Relaxed structures: ZnSe

Superlattices of ZnSe and ZnS were built with (001) interfaces. Each has n planes of Se and then n of S, and n was varied. Each stands free: its atoms and lattice relaxed, so the two kinds of layer share one in-plane lattice. The two pure crystals are given unstrained, in the same structure.

Zn2SeS (P4/mmm), 1 + 1 superlattice, unstable to distortion according to a learned potential, relaxed in r2SCAN (our DFT code):
{"group": "P4/mmm", "cell": {"a": 3.675, "c": 5.191}, "sites": [["S", "1d", 0.5, 0.5, 0.5], ["Se", "1a", 0, 0, 0], ["Zn", "1b", 0, 0, 0.5], ["Zn", "1c", 0.5, 0.5, 0]]}

Zn2SeS (P4/mmm), 1 + 1 superlattice, unstable to distortion according to a learned potential, relaxed in PBEsol (our DFT code):
{"group": "P4/mmm", "cell": {"a": 3.639, "c": 5.159}, "sites": [["S", "1d", 0.5, 0.5, 0.5], ["Se", "1a", 0, 0, 0], ["Zn", "1b", 0, 0, 0.5], ["Zn", "1c", 0.5, 0.5, 0]]}

Zn2SeS (P4/mmm), 1 + 1 superlattice, unstable to distortion according to a learned potential, relaxed in LDA (Quantum ESPRESSO):
{"group": "P4/mmm", "cell": {"a": 3.598, "c": 5.102}, "sites": [["S", "1d", 0.5, 0.5, 0.5], ["Se", "1a", 0, 0, 0], ["Zn", "1b", 0, 0, 0.5], ["Zn", "1c", 0.5, 0.5, 0]]}

Zn2SeS (P4/mmm), 1 + 1 superlattice, unstable to distortion according to a learned potential, relaxed in r2SCAN+D3(BJ) (GPAW):
{"group": "P4/mmm", "cell": {"a": 3.649, "c": 5.157}, "sites": [["S", "1d", 0.5, 0.5, 0.5], ["Se", "1a", 0, 0, 0], ["Zn", "1b", 0, 0, 0.5], ["Zn", "1c", 0.5, 0.5, 0]]}

Zn2SeS (P4/mmm), 1 + 1 superlattice, unstable to distortion according to a learned potential, relaxed in HSE06 (our DFT code):
{"group": "P4/mmm", "cell": {"a": 3.687, "c": 5.203}, "sites": [["S", "1d", 0.5, 0.5, 0.5], ["Se", "1a", 0, 0, 0], ["Zn", "1b", 0, 0, 0.5], ["Zn", "1c", 0.5, 0.5, 0]]}

Zn2SeS (P4/nmm), 2 + 2 superlattice, unstable to distortion according to a learned potential, relaxed in r2SCAN (our DFT code):
{"group": "P4/nmm", "origin": 2, "cell": {"a": 3.677, "c": 10.392}, "sites": [["S", "2c", 0.25, 0.25, 0.6194], ["Se", "2c", 0.25, 0.25, 0.13], ["Zn", "2c", 0.25, 0.25, 0.3824], ["Zn", "2c", 0.25, 0.25, 0.8611]]}

Zn2SeS (P4/nmm), 2 + 2 superlattice, unstable to distortion according to a learned potential, relaxed in PBEsol (our DFT code):
{"group": "P4/nmm", "origin": 2, "cell": {"a": 3.637, "c": 10.34}, "sites": [["S", "2c", 0.25, 0.25, 0.6199], ["Se", "2c", 0.25, 0.25, 0.1287], ["Zn", "2c", 0.25, 0.25, 0.3825], ["Zn", "2c", 0.25, 0.25, 0.8612]]}

Zn2SeS (P4/nmm), 2 + 2 superlattice, unstable to distortion according to a learned potential, relaxed in HSE06 (our DFT code):
{"group": "P4/nmm", "origin": 2, "cell": {"a": 3.69, "c": 10.415}, "sites": [["S", "2c", 0.25, 0.25, 0.6192], ["Se", "2c", 0.25, 0.25, 0.13], ["Zn", "2c", 0.25, 0.25, 0.382], ["Zn", "2c", 0.25, 0.25, 0.8609]]}

Zn2SeS (P4/nmm), 2 + 2 superlattice, unstable to distortion according to a learned potential, relaxed in LDA (SIESTA):
{"group": "P4/nmm", "origin": 2, "cell": {"a": 3.639, "c": 10.28}, "sites": [["S", "2c", 0.25, 0.25, 0.621], ["Se", "2c", 0.25, 0.25, 0.1284], ["Zn", "2c", 0.25, 0.25, 0.383], ["Zn", "2c", 0.25, 0.25, 0.8642]]}

Zn2SeS (P4/mmm), 3 + 3 superlattice, unstable to distortion according to a learned potential, relaxed in r2SCAN (our DFT code):
{"group": "P4/mmm", "cell": {"a": 3.679, "c": 15.557}, "sites": [["S", "1b", 0, 0, 0.5], ["S", "2h", 0.5, 0.5, 0.3406], ["Se", "1c", 0.5, 0.5, 0], ["Se", "2g", 0, 0, 0.1737], ["Zn", "1a", 0, 0, 0], ["Zn", "1d", 0.5, 0.5, 0.5], ["Zn", "2g", 0, 0, 0.3423], ["Zn", "2h", 0.5, 0.5, 0.1778]]}

Zn2SeS (P4/mmm), 3 + 3 superlattice, unstable to distortion according to a learned potential, relaxed in PBEsol (our DFT code):
{"group": "P4/mmm", "cell": {"a": 3.635, "c": 15.521}, "sites": [["S", "1b", 0, 0, 0.5], ["S", "2h", 0.5, 0.5, 0.3402], ["Se", "1c", 0.5, 0.5, 0], ["Se", "2g", 0, 0, 0.1729], ["Zn", "1a", 0, 0, 0], ["Zn", "1d", 0.5, 0.5, 0.5], ["Zn", "2g", 0, 0, 0.3425], ["Zn", "2h", 0.5, 0.5, 0.1785]]}

Zn2SeS (P4/mmm), 3 + 3 superlattice, unstable to distortion according to a learned potential, relaxed in HSE06 (our DFT code):
{"group": "P4/mmm", "cell": {"a": 3.691, "c": 15.599}, "sites": [["S", "1b", 0, 0, 0.5], ["S", "2h", 0.5, 0.5, 0.3406], ["Se", "1c", 0.5, 0.5, 0], ["Se", "2g", 0, 0, 0.1737], ["Zn", "1a", 0, 0, 0], ["Zn", "1d", 0.5, 0.5, 0.5], ["Zn", "2g", 0, 0, 0.3422], ["Zn", "2h", 0.5, 0.5, 0.1774]]}

Zn2SeS (P4/mmm), 3 + 3 superlattice, unstable to distortion according to a learned potential, relaxed in LDA (SIESTA):
{"group": "P4/mmm", "cell": {"a": 3.639, "c": 15.419}, "sites": [["S", "1b", 0, 0, 0.5], ["S", "2h", 0.5, 0.5, 0.3394], ["Se", "1c", 0.5, 0.5, 0], ["Se", "2g", 0, 0, 0.1724], ["Zn", "1a", 0, 0, 0], ["Zn", "1d", 0.5, 0.5, 0.5], ["Zn", "2g", 0, 0, 0.3418], ["Zn", "2h", 0.5, 0.5, 0.1765]]}

Zn2SeS (P4/nmm), 4 + 4 superlattice, unstable to distortion according to a learned potential, relaxed in r2SCAN (our DFT code):
{"group": "P4/nmm", "origin": 2, "cell": {"a": 3.676, "c": 20.775}, "sites": [["S", "2c", 0.25, 0.25, 0.4405], ["S", "2c", 0.25, 0.25, 0.6789], ["Se", "2c", 0.25, 0.25, 0.1956], ["Se", "2c", 0.25, 0.25, 0.9344], ["Zn", "2c", 0.25, 0.25, 0.0629], ["Zn", "2c", 0.25, 0.25, 0.3222], ["Zn", "2c", 0.25, 0.25, 0.5598], ["Zn", "2c", 0.25, 0.25, 0.7998]]}

Zn2SeS (P4/nmm), 4 + 4 superlattice, unstable to distortion according to a learned potential, relaxed in PBEsol (our DFT code):
{"group": "P4/nmm", "origin": 2, "cell": {"a": 3.633, "c": 20.717}, "sites": [["S", "2c", 0.25, 0.25, 0.4404], ["S", "2c", 0.25, 0.25, 0.6793], ["Se", "2c", 0.25, 0.25, 0.1948], ["Se", "2c", 0.25, 0.25, 0.9344], ["Zn", "2c", 0.25, 0.25, 0.0632], ["Zn", "2c", 0.25, 0.25, 0.3223], ["Zn", "2c", 0.25, 0.25, 0.5598], ["Zn", "2c", 0.25, 0.25, 0.7994]]}

Zn2SeS (P4/nmm), 4 + 4 superlattice, unstable to distortion according to a learned potential, relaxed in HSE06 (our DFT code):
{"group": "P4/nmm", "origin": 2, "cell": {"a": 3.69, "c": 20.819}, "sites": [["S", "2c", 0.25, 0.25, 0.4405], ["S", "2c", 0.25, 0.25, 0.6789], ["Se", "2c", 0.25, 0.25, 0.1956], ["Se", "2c", 0.25, 0.25, 0.9343], ["Zn", "2c", 0.25, 0.25, 0.0624], ["Zn", "2c", 0.25, 0.25, 0.3219], ["Zn", "2c", 0.25, 0.25, 0.5599], ["Zn", "2c", 0.25, 0.25, 0.7999]]}

Zn2SeS (P4/nmm), 4 + 4 superlattice, unstable to distortion according to a learned potential, relaxed in LDA (SIESTA):
{"group": "P4/nmm", "origin": 2, "cell": {"a": 3.639, "c": 20.562}, "sites": [["S", "2c", 0.25, 0.25, 0.4402], ["S", "2c", 0.25, 0.25, 0.6804], ["Se", "2c", 0.25, 0.25, 0.1941], ["Se", "2c", 0.25, 0.25, 0.9347], ["Zn", "2c", 0.25, 0.25, 0.0637], ["Zn", "2c", 0.25, 0.25, 0.3216], ["Zn", "2c", 0.25, 0.25, 0.5605], ["Zn", "2c", 0.25, 0.25, 0.8018]]}

ZnS (Fm-3m), unstable to distortion according to a learned potential, relaxed in r2SCAN (our DFT code):
{"group": "Fm-3m", "cell": {"a": 5.062}, "sites": [["S", "4a", 0, 0, 0], ["Zn", "4b", 0, 0, 0.5]]}

ZnS (Fm-3m), unstable to distortion according to a learned potential, relaxed in r2SCAN+D3(BJ) (GPAW):
{"group": "Fm-3m", "cell": {"a": 5.028}, "sites": [["S", "4a", 0, 0, 0], ["Zn", "4b", 0, 0, 0.5]]}
